Relaxed point defects in MgZn3Se4 (I-42m)

Each is one defect in a periodic cell, named by the atoms that it adds and removes. Nearby atoms may have rearranged, and its site needn't be the most stable one. Unless it was free, the lattice is the bulk crystal's, which may come from another functional.

In in place of one Zn atom (InMg6Se24Zn17, charge +1), relaxed in r2SCAN:
48
Lattice="2.8696 -8.6089 -5.732 2.8696 8.6089 -5.732 8.6089 -2.8696 5.732" pbc="T T T"
Zn 5.748 -2.895 -8.598
Se 7.149 -4.354 -7.206
Se 4.373 -1.394 -7.205
Se 10.089 -1.414 -7.191
Se 7.217 1.318 -7.112
Se 4.281 4.41 -7.107
Zn 5.784 -5.784 -5.784
Mg 8.616 -2.892 -5.719
Zn 5.71 -0.044 -5.674
Se 7.136 -7.137 -4.265
Se 10.093 -4.37 -4.26
Se 4.433 -4.278 -4.333
Se 12.806 -1.473 -4.332
Se 7.154 -1.4 -4.252
Se 4.352 1.378 -4.244
Se 10.1 1.367 -4.239
Se 7.139 4.337 -4.244
Se 4.348 7.13 -4.245
Zn 5.795 -8.65 -2.893
Zn 8.614 -5.751 -2.869
In 2.88 -5.741 -2.858
Zn 2.873 -0.016 -2.859
Zn 5.753 2.853 -2.857
Zn 11.441 -2.919 -2.823
Zn 5.791 -2.828 -2.813
Zn 8.605 -0.005 -2.84
Se 10.005 -7.228 -1.472
Se 7.232 -4.275 -1.463
Se 4.264 -1.484 -1.455
Se 10.003 -1.491 -1.457
Se 1.481 1.467 -1.475
Se 7.22 1.467 -1.459
Se 9.989 4.25 -1.466
Zn 8.573 -8.578 -0.04
Mg 11.458 -5.71 -0.042
Zn 8.611 -2.88 0.009
Mg 0.035 -0.047 -0.04
Mg 5.754 -0.011 0.011
Zn 8.612 2.849 0.001
Mg 5.795 -5.713 0.059
Zn 2.917 -2.836 0.063
Mg 11.44 -0.042 0.06
Se 10.009 -4.272 1.473
Se 7.223 -1.493 1.474
Se 9.994 1.475 1.485
Zn 8.575 -5.704 2.84
Zn 5.746 -2.868 2.871
Zn 8.608 -0.014 2.862

In in place of one Zn atom (InMg6Se24Zn17, charge -1), relaxed in r2SCAN:
48
Lattice="2.8696 -8.6089 -5.732 2.8696 8.6089 -5.732 8.6089 -2.8696 5.732" pbc="T T T"
Zn 5.727 -2.879 -8.585
Zn 8.69 -0.118 -8.606
Se 7.205 -4.373 -7.286
Se 4.298 -1.384 -7.257
Se 10.146 -1.449 -7.175
Se 7.277 0.995 -7.043
Se 3.981 4.519 -7.007
Zn 5.805 -5.801 -5.877
Mg 8.554 2.794 -5.788
Mg 8.598 -2.882 -5.739
Zn 5.718 -0.193 -5.668
Zn 11.507 -0.058 -5.651
Zn 5.644 5.748 -5.718
Mg 14.295 -2.788 -5.646
Se 4.526 -4.193 -4.645
Se 7.121 -7.167 -4.303
Se 10.094 -4.334 -4.26
Se 4.36 1.332 -4.276
Se 10.068 1.403 -4.26
Se 7.123 4.339 -4.302
Se 7.181 -1.446 -4.165
Se 4.318 7.151 -4.243
Se 12.978 -1.238 -4.145
Zn 11.552 -2.772 -2.95
Zn 8.62 -5.771 -2.918
Zn 5.747 -2.958 -2.888
Zn 2.868 -0.055 -2.891
Zn 5.792 2.835 -2.922
Zn 11.352 2.941 -2.87
Zn 8.593 5.714 -2.877
Zn 8.648 0.009 -2.834
In 3.54 -5.088 -2.195
Se 9.935 -7.271 -1.494
Se 7.234 -4.343 -1.482
Se 4.238 -1.529 -1.488
Se 10.005 -1.516 -1.464
Se 1.464 1.414 -1.508
Se 7.222 1.465 -1.456
Se 9.96 4.33 -1.424
Mg 11.407 -5.731 -0.123
Zn 8.606 -2.921 -0.04
Mg 5.724 -0.042 -0.033
Zn 8.603 2.877 0.011
Mg 11.388 -0.059 0.091
Se 7.205 -1.523 1.426
Se 9.981 -4.308 1.452
Se 9.932 1.46 1.533
Zn 8.56 -0.046 2.88

In in place of one Zn atom (InMg12Se48Zn35, atomic moments summing to 0.7 μB), relaxed in r2SCAN:
96
Lattice="-8.6089 -8.6089 -5.732 8.6089 -8.6089 -5.732 5.7392 -5.7392 11.4639" pbc="T T T"
In 0.012 -14.323 -8.565
Se 4.343 -12.874 -7.204
Se 1.559 -16.002 -7.037
Se -1.582 -12.694 -7.022
Mg 2.875 -20.086 -5.72
Mg 2.922 -14.346 -5.674
Zn 5.744 -11.478 -5.746
Zn 0.006 -11.414 -5.673
Mg -2.866 -8.603 -5.726
Mg 2.863 -8.623 -5.719
Se 6.996 -7.288 -4.386
Se 1.378 -12.881 -4.264
Se 7.137 -12.849 -4.272
Se 4.309 -10.141 -4.262
Se -4.351 -7.13 -4.259
Se 1.387 -7.144 -4.25
Se 4.38 -15.841 -4.226
Se -7.133 -10.076 -4.246
Se -1.389 -10.043 -4.21
Zn 2.873 -17.236 -2.86
Zn 0.007 -14.373 -2.869
Zn 5.762 -14.329 -2.875
Zn -2.843 -11.504 -2.858
Zn 8.605 -11.471 -2.864
Zn -5.665 -8.675 -2.859
Zn 5.678 -8.669 -2.86
Zn -2.867 -5.745 -2.87
Zn 2.868 -5.749 -2.868
Zn 2.848 -11.507 -2.847
Zn -0.003 -8.59 -2.813
Se 4.26 -18.711 -1.456
Se 1.485 -15.754 -1.47
Se 7.248 -15.704 -1.494
Se -1.456 -12.983 -1.47
Se 4.266 -12.965 -1.467
Se 1.486 -9.999 -1.451
Se 7.211 -10.003 -1.467
Se 4.265 -7.22 -1.468
Se 1.486 -4.26 -1.473
Se -4.208 -10.044 -1.446
Se -1.482 -7.189 -1.44
Mg 5.737 -17.162 -0.061
Zn 2.874 -14.358 -0.008
Zn 8.617 -14.337 0.012
Mg 0.001 -11.481 -0.006
Mg 5.743 -11.488 -0.009
Zn -2.853 -8.61 0.007
Zn 2.88 -8.606 0.008
Mg 0.01 -5.723 0.009
Zn 2.852 -2.857 0.01
Zn 8.604 -8.68 0.051
Mg 5.676 -5.749 0.07
Se 7.384 -18.529 1.302
Se 4.254 -15.754 1.467
Se -1.475 -15.74 1.464
Se 10.049 -15.697 1.46
Se 1.48 -12.962 1.452
Se 7.196 -12.973 1.468
Se -4.234 -12.942 1.463
Se 9.996 -10.051 1.519
Se -1.463 -10.001 1.468
Se 4.281 -10.005 1.452
Se 1.485 -7.209 1.469
Se 7.216 -7.233 1.468
Se 4.221 -4.246 1.511
Zn 2.892 -11.49 2.832
Zn 8.672 -17.161 2.864
Zn 2.79 -17.146 2.872
Zn 5.735 -14.366 2.863
Zn -0.032 -14.31 2.857
Zn 11.51 -14.323 2.856
Zn -2.863 -11.464 2.859
Zn 8.583 -11.517 2.881
Zn 0.011 -8.607 2.853
Zn 5.738 -8.62 2.869
Zn 2.845 -5.731 2.899
Se 1.443 -10.083 4.214
Se 1.331 -15.764 4.281
Se 7.136 -15.833 4.261
Se 4.351 -12.88 4.256
Se 10.063 -12.899 4.252
Se -1.404 -12.843 4.272
Se 7.127 -10.094 4.265
Se 4.35 -7.13 4.261
Se 1.382 -4.326 4.28
Zn 0.07 -11.474 5.669
Zn 5.748 -11.496 5.726
Zn 11.435 -11.491 5.702
Mg 2.879 -8.613 5.73
Mg 8.607 -8.614 5.729
Zn 5.748 -5.747 5.726
Se 4.349 -10.106 7.189
Se 10.081 -10.087 7.201
Zn 5.745 -8.625 8.578
Se 4.262 -7.241 9.962
Mg 5.75 -5.783 11.419

In in place of one Zn atom (InMg6Se24Zn17, charge +1), relaxed in HSE06:
48
Lattice="2.8696 -8.6089 -5.732 2.8696 8.6089 -5.732 8.6089 -2.8696 5.732" pbc="T T T"
Zn 5.747 -2.894 -8.593
In 5.748 2.864 -8.591
Se 7.15 -4.35 -7.197
Se 4.365 -1.398 -7.201
Se 10.086 -1.421 -7.189
Se 7.211 1.326 -7.117
Se 4.283 4.395 -7.115
Zn 5.785 -5.785 -5.774
Mg 8.614 -2.889 -5.72
Zn 5.709 -0.045 -5.674
Se 7.14 -7.143 -4.261
Se 10.085 -4.364 -4.268
Se 4.419 -4.282 -4.326
Se 12.817 -1.472 -4.329
Se 7.157 -1.405 -4.255
Se 4.342 7.127 -4.254
Se 4.353 1.388 -4.248
Se 10.097 1.371 -4.249
Se 7.142 4.333 -4.249
Zn 5.79 -8.657 -2.894
Zn 8.616 -5.748 -2.868
Zn 2.874 -0.008 -2.859
Zn 11.437 -2.921 -2.827
Zn 5.793 -2.834 -2.809
Zn 8.611 -0.005 -2.843
Zn 5.754 2.857 -2.849
Se 10.011 -7.222 -1.469
Se 7.23 -4.28 -1.455
Se 4.269 -1.478 -1.454
Se 10.009 -1.485 -1.456
Se 1.475 1.467 -1.469
Se 7.22 1.461 -1.456
Se 9.994 4.252 -1.46
Zn 8.58 -8.582 -0.043
Mg 11.456 -5.709 -0.036
Zn 8.613 -2.875 0.01
Mg 0.034 -0.046 -0.039
Mg 5.753 -0.007 0.011
Zn 8.61 2.85 0.004
Mg 5.788 -5.714 0.056
Zn 2.918 -2.843 0.052
Mg 11.441 -0.041 0.058
Se 10.012 -4.272 1.473
Se 7.219 -1.486 1.469
Se 10 1.474 1.48
Zn 8.575 -5.706 2.84
Zn 5.752 -2.872 2.869
Zn 8.607 -0.011 2.86

In in place of one Zn atom (InMg6Se24Zn17, atomic moments summing to 0.7 μB), relaxed in HSE06:
48
Lattice="2.8696 -8.6089 -5.732 2.8696 8.6089 -5.732 8.6089 -2.8696 5.732" pbc="T T T"
Zn 5.74 -2.873 -8.594
Se 7.183 -4.349 -7.251
Se 4.354 -1.372 -7.219
Se 10.089 -1.434 -7.21
Se 7.294 1.238 -7.036
Se 4.17 4.483 -7.01
Zn 5.803 -5.751 -5.801
Zn 11.445 -0.015 -5.757
Mg 8.608 -2.882 -5.731
Zn 5.749 -0.074 -5.676
Mg 8.67 2.851 -5.665
Zn 5.739 5.785 -5.679
Se 4.505 -4.205 -4.43
Se 12.775 -1.512 -4.367
Se 7.126 -7.157 -4.282
Se 10.047 -4.384 -4.263
Se 4.362 1.372 -4.262
Se 7.148 4.342 -4.288
Se 7.191 -1.406 -4.218
Se 10.139 1.378 -4.223
Se 4.331 7.166 -4.237
Zn 5.781 -8.651 -2.866
Zn 8.591 -5.776 -2.87
Zn 11.435 -2.908 -2.877
Zn 2.885 -0.017 -2.865
Zn 5.78 2.854 -2.893
In 2.899 -5.705 -2.813
Zn 5.799 -2.861 -2.839
Zn 8.648 0.005 -2.837
Zn 11.449 2.915 -2.846
Se 9.988 -7.227 -1.452
Se 4.271 -1.498 -1.463
Se 1.484 1.458 -1.471
Se 7.223 1.46 -1.463
Se 9.963 4.27 -1.469
Se 7.224 -4.298 -1.446
Se 10.019 -1.492 -1.444
Mg 11.473 -5.705 -0.05
Zn 8.617 -2.887 0.003
Mg 5.748 -0.017 -0.004
Zn 8.6 2.86 0.008
Mg 11.424 -0.025 0.085
Se 10.011 -4.279 1.475
Se 7.221 -1.488 1.463
Se 9.964 1.477 1.512
Zn 5.739 -2.872 2.857
Zn 8.59 -0.015 2.889
Mg 8.613 -2.906 5.697

In in place of one Zn atom (InMg6Se24Zn17, charge -1), relaxed in HSE06:
48
Lattice="2.8696 -8.6089 -5.732 2.8696 8.6089 -5.732 8.6089 -2.8696 5.732" pbc="T T T"
Zn 5.727 -2.877 -8.589
Zn 8.689 -0.12 -8.605
Se 7.206 -4.36 -7.278
Se 4.296 -1.384 -7.255
Se 10.148 -1.448 -7.17
Se 7.276 1.004 -7.042
Se 3.987 4.502 -7.009
Zn 5.803 -5.802 -5.88
Mg 8.55 2.791 -5.786
Mg 8.601 -2.875 -5.742
Zn 5.718 -0.19 -5.664
Zn 5.644 5.746 -5.721
Mg 14.281 -2.788 -5.636
Zn 11.508 -0.068 -5.635
Se 4.519 -4.191 -4.644
Se 7.12 -7.176 -4.307
Se 10.091 -4.326 -4.267
Se 4.363 1.343 -4.279
Se 10.064 1.408 -4.268
Se 7.121 4.328 -4.317
Se 4.312 7.156 -4.253
Se 7.181 -1.458 -4.174
Se 13.002 -1.227 -4.129
Zn 11.556 -2.767 -2.959
Zn 8.615 -5.768 -2.921
Zn 5.748 -2.957 -2.883
Zn 2.868 -0.05 -2.895
Zn 5.792 2.838 -2.916
Zn 11.355 2.933 -2.869
Zn 8.586 5.703 -2.877
Zn 8.647 0.005 -2.848
In 3.549 -5.086 -2.177
Se 9.922 -7.274 -1.486
Se 7.228 -4.35 -1.47
Se 4.238 -1.527 -1.485
Se 10.012 -1.509 -1.469
Se 1.451 1.401 -1.498
Se 7.225 1.457 -1.46
Se 9.97 4.329 -1.422
Mg 11.402 -5.729 -0.129
Zn 8.604 -2.912 -0.037
Mg 5.73 -0.042 -0.035
Zn 8.604 2.876 0.007
Mg 11.39 -0.062 0.088
Se 9.98 -4.309 1.449
Se 7.199 -1.519 1.438
Se 9.945 1.46 1.517
Zn 8.564 -0.037 2.882

One interstitial H atom (HMg6Se24Zn18, charge +1), loosely relaxed in r2SCAN:
49
Lattice="2.8696 -8.6089 -5.732 2.8696 8.6089 -5.732 8.6089 -2.8696 5.732" pbc="T T T"
Zn 5.767 -2.899 -8.604
Se 7.346 1.619 -7.46
Se 7.136 -4.356 -7.2
Se 4.34 -1.392 -7.227
Se 10.083 -1.399 -7.192
Se 4.341 4.352 -7.194
H 6.417 0.779 -6.65
Zn 5.734 -5.74 -5.753
Mg 8.616 -2.896 -5.742
Mg 14.335 -2.869 -5.734
Zn 5.347 -0.397 -5.312
Se 7.162 -7.11 -4.307
Se 4.363 -4.289 -4.321
Se 10.101 -4.334 -4.254
Se 12.861 -1.386 -4.272
Se 10.096 1.377 -4.25
Se 4.337 7.125 -4.274
Se 7.167 -1.434 -4.21
Se 4.307 1.419 -4.202
Se 7.113 4.355 -4.249
Zn 5.862 -8.695 -2.994
Zn 2.789 -5.597 -3.002
Zn 8.623 -5.734 -2.879
Zn 11.449 -2.822 -2.866
Zn 8.611 5.738 -2.855
Zn 5.733 -2.902 -2.817
Zn 2.821 -0.009 -2.812
Zn 8.617 0.034 -2.831
Zn 5.778 2.874 -2.824
Se 9.982 -7.234 -1.493
Se 7.24 -4.268 -1.465
Se 4.258 -1.483 -1.462
Se 9.987 -1.472 -1.454
Se 1.453 1.486 -1.453
Se 9.998 4.261 -1.468
Se 7.231 1.483 -1.444
Zn 8.603 -8.604 -0.009
Mg 11.425 -5.743 -0.045
Zn 2.869 -2.871 -0.001
Zn 8.609 -2.866 0.016
Mg 5.757 -0.015 -0.008
Mg 11.461 0.007 -0.008
Zn 8.621 2.885 0.014
Mg 5.815 -5.662 0.095
Se 10.003 -4.264 1.471
Se 7.212 -1.487 1.473
Se 10.004 1.483 1.475
Zn 8.606 -5.73 2.874
Zn 8.608 -0.004 2.851

One interstitial H atom (HMg6Se24Zn18, charge -1), loosely relaxed in r2SCAN:
49
Lattice="2.8696 -8.6089 -5.732 2.8696 8.6089 -5.732 8.6089 -2.8696 5.732" pbc="T T T"
Zn 5.763 -2.82 -8.577
Se 7.157 -4.29 -7.193
Se 4.377 -1.353 -7.186
Se 10.127 -1.336 -7.173
Se 7.199 1.438 -7.194
Se 4.374 4.368 -7.189
Mg 2.933 -8.543 -5.715
Zn 5.853 -5.748 -5.687
Mg 2.923 -2.845 -5.695
Mg 8.66 -2.831 -5.733
Zn 5.774 0.062 -5.749
Mg 2.909 2.92 -5.693
Mg 8.696 2.859 -5.651
Se 7.28 -7.202 -4.334
Se 4.417 -4.345 -4.259
Se 7.118 -1.396 -4.335
Se 12.92 -1.338 -4.254
Se 7.186 4.431 -4.275
Se 10.114 -4.274 -4.212
Se 4.392 1.435 -4.243
Se 4.382 7.175 -4.238
Se 10.03 1.331 -4.144
Zn 5.82 -8.546 -2.883
Zn 8.625 -5.741 -2.879
Zn 11.539 -2.806 -2.85
Zn 2.865 0.028 -2.885
Zn 11.459 2.837 -2.9
Zn 5.764 2.983 -2.897
Zn 2.929 -5.698 -2.85
Zn 5.783 -2.811 -2.822
Zn 8.128 -0.379 -2.34
Se 7.244 -4.28 -1.461
Se 4.205 -1.452 -1.495
Se 10.028 -7.169 -1.429
Se 10.115 -1.49 -1.388
Se 1.549 1.532 -1.447
Se 7.229 1.733 -1.433
Se 10.08 4.31 -1.434
H 7.129 -1.213 -1.323
Mg 5.989 -0.137 -0.191
Zn 2.877 -2.827 -0.002
Zn 8.618 -2.848 0.002
Zn 8.589 -8.502 0.079
Zn 8.662 2.99 0.052
Se 10.014 -4.268 1.483
Se 10.02 1.527 1.495
Se 7.295 -1.474 1.579
Zn 5.781 -2.827 2.933
Zn 8.645 0.047 2.927

One interstitial H atom (HMg12Se48Zn36, atomic moments summing to 0.6 μB), relaxed in r2SCAN:
97
Lattice="-8.6089 -8.6089 -5.732 8.6089 -8.6089 -5.732 5.7392 -5.7392 11.4639" pbc="T T T"
Mg 0.003 -17.213 -11.453
Zn -0.003 -14.353 -8.602
Se 1.38 -15.838 -7.207
Se -1.389 -12.875 -7.198
Se 4.318 -12.739 -7.184
Mg 2.916 -14.37 -5.78
Mg -2.87 -14.345 -5.724
Zn 0.016 -11.496 -5.727
Zn 5.759 -11.416 -5.692
Mg -2.858 -8.633 -5.743
Se 1.413 -12.9 -4.281
Se 7.119 -12.87 -4.26
Se -1.385 -10.103 -4.26
Se -4.372 -7.159 -4.316
Se 1.39 -7.138 -4.26
Se 7.121 -7.13 -4.262
Se 4.351 -15.843 -4.25
Se 4.331 -10.067 -4.24
Zn 2.865 -17.225 -2.861
Zn 0.007 -14.353 -2.879
Zn 5.737 -14.36 -2.862
Zn -2.866 -11.492 -2.859
Zn 2.869 -11.502 -2.87
Zn 8.607 -11.485 -2.864
Zn -5.735 -8.618 -2.871
Zn 0.026 -8.642 -2.869
Zn 5.736 -8.602 -2.851
Zn 2.868 -5.748 -2.863
Zn -2.978 -5.827 -2.759
Se 4.26 -18.704 -1.469
Se 1.469 -15.747 -1.466
Se 7.221 -15.741 -1.468
Se -1.473 -12.971 -1.469
Se 4.263 -12.964 -1.466
Se -4.253 -10.002 -1.467
Se 1.491 -10.024 -1.459
Se 7.215 -10.003 -1.467
Se 4.26 -7.213 -1.457
H -4.116 -6.645 -1.524
Se 1.478 -4.264 -1.467
Se -1.413 -7.252 -1.447
Mg 5.73 -17.214 -0.007
Zn 2.86 -14.349 -0.005
Zn 8.595 -14.334 0.001
Mg -0.006 -11.489 0.003
Mg 5.732 -11.474 -0.002
Mg 11.471 -11.47 0.001
Zn -2.853 -8.616 0.003
Zn 2.878 -8.616 0.001
Zn 8.601 -8.606 0.006
Mg 0.016 -5.73 0.02
Zn 2.873 -2.877 0.003
Se 7.209 -18.697 1.462
Se 4.254 -15.738 1.465
Se 9.991 -15.725 1.461
Se 1.471 -12.967 1.472
Se 7.205 -12.945 1.474
Se -1.477 -10.016 1.478
Se 4.259 -10.008 1.477
Se 9.985 -10.001 1.479
Se 1.481 -7.228 1.477
Se 7.205 -7.224 1.479
Se 4.258 -4.27 1.481
Se 1.473 -1.489 1.469
Zn 8.552 -17.164 2.836
Zn 2.875 -17.231 2.861
Zn 0.002 -14.367 2.87
Zn 5.713 -14.324 2.862
Zn 11.474 -14.336 2.857
Zn -2.87 -11.491 2.866
Zn 2.866 -11.489 2.869
Zn 8.587 -11.468 2.887
Zn 0.001 -8.621 2.868
Zn 5.733 -8.618 2.881
Zn 2.868 -5.753 2.878
Se 1.395 -15.845 4.261
Se 7.1 -15.802 4.265
Se -1.396 -12.881 4.259
Se 4.342 -12.86 4.277
Se 10.08 -12.866 4.261
Se 1.396 -10.087 4.264
Se 7.108 -10.091 4.293
Se 4.338 -7.146 4.282
Se 1.387 -4.348 4.266
Mg 8.604 -14.342 5.726
Zn -0.012 -11.474 5.708
Zn 11.47 -11.477 5.73
Mg 8.597 -8.607 5.741
Zn 5.748 -5.753 5.733
Zn 5.709 -11.469 5.779
Mg 2.867 -8.633 5.764
Se 10.079 -10.091 7.201
Se 7.112 -7.151 7.22
Se 4.347 -4.347 7.188
Se 4.281 -10.139 7.272
Zn 5.7 -8.637 8.612
Se 4.26 -7.195 9.998
